Relaxed structures: R-3m Ca2PI(10-14) on F-43m CdS(110)

2 cells of Ca2PI(10-14) on 3 of CdS(110), with [1-210] along [1-10]; the film is strained by −1.1% and −3.4% in the plane and +1.2% along its normal. The learned potential PET-MAD placed the film on the substrate, for up to three pairs of terminations. DFT then relaxed up to 6 Å on each side of the interface, with the rest of the substrate held and the rest of the film rigid, and the same atoms of each slab alone.

The interface (24 Ca, 33 Cd, 12 I, 12 P and 33 S atoms), relaxed in r2SCAN+rVV10:
114
Lattice="4.1451 0 0 0 17.5861 0 0 0 53.76" pbc="T T F"
S 2.08 1.59 7.309
S 2.08 7.452 7.309
S 2.08 13.314 7.309
Cd 0.007 0.443 7.957
Cd 0.007 6.305 7.957
Cd 0.007 12.167 7.957
Cd 2.078 2.965 9.405
Cd 2.078 8.827 9.405
Cd 2.078 14.689 9.405
S 0.005 4.418 9.574
S 0.005 10.28 9.574
S 0.005 16.142 9.574
S 2.076 1.511 11.546
S 2.076 7.373 11.546
S 2.076 13.235 11.546
Cd 0.003 0.048 11.64
Cd 0.003 5.91 11.64
Cd 0.003 11.772 11.64
Cd 2.072 2.931 13.65
S 0 4.397 13.65
Cd 2.072 8.793 13.65
S 0 10.258 13.65
Cd 2.072 14.655 13.65
S 0 16.121 13.65
Cd 0 0 15.723
S 2.072 1.466 15.723
Cd 0 5.862 15.723
S 2.072 7.328 15.723
Cd 0 11.724 15.723
S 2.072 13.19 15.723
Cd 2.072 2.931 17.795
S 0 4.397 17.795
Cd 2.072 8.793 17.795
S 0 10.258 17.795
Cd 2.072 14.655 17.795
S 0 16.121 17.795
Cd 0 0 19.868
S 2.072 1.466 19.868
Cd 0 5.862 19.868
S 2.072 7.328 19.868
Cd 0 11.724 19.868
S 2.072 13.19 19.868
Cd 2.072 2.931 21.941
S 0 4.397 21.941
Cd 2.072 8.793 21.941
S 0 10.258 21.941
Cd 2.072 14.655 21.941
S 0 16.121 21.941
S 2.072 1.288 23.883
Cd 4.144 5.954 23.883
S 2.071 7.336 23.961
Cd 0.001 11.839 23.975
S 2.073 13.306 24.102
Cd 0 17.387 24.19
Cd 2.072 2.977 25.712
S 4.144 4.419 25.866
S 0.001 10.216 25.933
Cd 2.074 8.853 25.977
Cd 2.073 14.564 26.391
S 0 16.124 26.437
Cd 0.002 6.12 27.635
S 2.075 1.815 27.87
S 2.074 7.404 28.069
S 2.074 12.733 28.149
Cd 0.002 0.407 28.305
Cd 0.002 11.18 28.269
Ca 2.075 2.672 30.418
P 0.002 10.011 30.637
I 0.002 5.226 30.705
Ca 2.075 11.896 30.727
Ca 2.075 8.055 30.793
P 0.002 0.839 30.888
I 0.002 14.274 31.004
Ca 2.075 16.603 31.21
Ca 0.003 9.635 33.524
Ca 0.003 0.827 33.716
P 2.075 7.78 33.764
I 2.075 3.355 33.866
I 2.075 12.134 33.983
P 2.075 16.571 33.984
Ca 0.003 5.912 34.114
Ca 0.003 14.694 34.21
Ca 2.075 7.591 36.746
Ca 2.075 16.384 36.746
I 0.003 1.326 37.016
P 0.002 5.722 37.016
I 0.003 10.119 37.016
P 0.002 14.515 37.016
Ca 2.075 3.853 37.281
Ca 2.075 12.646 37.281
Ca 0.003 5.543 39.868
Ca 0.003 14.336 39.868
P 2.075 3.675 40.138
I 2.076 8.071 40.138
P 2.075 12.468 40.138
I 2.076 16.864 40.138
Ca 0.002 1.805 40.403
Ca 0.002 10.599 40.403
Ca 2.076 3.492 43.003
Ca 2.076 12.285 43.003
P 0.003 1.631 43.236
I 0.002 6.01 43.203
P 0.003 10.424 43.236
I 0.002 14.803 43.203
Ca 2.075 8.548 43.484
Ca 2.075 17.341 43.484
Ca 0.004 1.397 46.079
Ca 0.004 10.191 46.079
P 2.077 8.317 46.312
P 2.077 17.11 46.312
Ca 0.006 6.553 46.419
Ca 0.006 15.346 46.419
I 2.077 3.974 46.478
I 2.077 12.767 46.478

The strained slab of R-3m Ca2PI(10-14) alone (24 Ca, 12 I and 12 P atoms), relaxed in r2SCAN+rVV10:
48
Lattice="4.1451 0 0 0 17.5861 0 0 0 30.24" pbc="T T F"
I 0.002 5.424 7.217
I 0.003 14.217 7.217
Ca 2.079 2.845 7.282
Ca 2.081 11.637 7.282
P 0.005 1.08 7.383
P 0.006 9.872 7.382
Ca 2.079 8.003 7.617
Ca 2.078 16.796 7.617
Ca 0.003 0.85 10.213
Ca 0.005 9.643 10.212
I 2.074 3.388 10.498
P 2.077 7.767 10.46
I 2.074 12.181 10.498
P 2.075 16.561 10.461
Ca 0.005 5.905 10.694
Ca 0.004 14.698 10.694
Ca 2.075 7.591 13.292
Ca 2.075 16.384 13.292
I 0.003 1.326 13.561
P 0.003 5.723 13.562
I 0.003 10.119 13.561
P 0.003 14.516 13.562
Ca 2.075 3.853 13.827
Ca 2.075 12.646 13.827
Ca 0.003 5.544 16.413
Ca 0.003 14.337 16.413
P 2.075 3.675 16.683
I 2.076 8.072 16.683
P 2.075 12.468 16.683
I 2.076 16.865 16.683
Ca 0.002 1.806 16.949
Ca 0.002 10.599 16.949
Ca 2.076 3.492 19.548
Ca 2.076 12.285 19.548
I 0.003 6.011 19.749
I 0.003 14.804 19.749
P 0.003 1.631 19.781
P 0.003 10.424 19.781
Ca 2.075 8.548 20.03
Ca 2.075 17.341 20.03
Ca 0.005 1.398 22.624
Ca 0.005 10.191 22.624
P 2.077 8.318 22.858
P 2.077 17.111 22.858
I 2.078 3.974 23.023
Ca 0.006 6.553 22.965
I 2.078 12.767 23.023
Ca 0.006 15.346 22.965
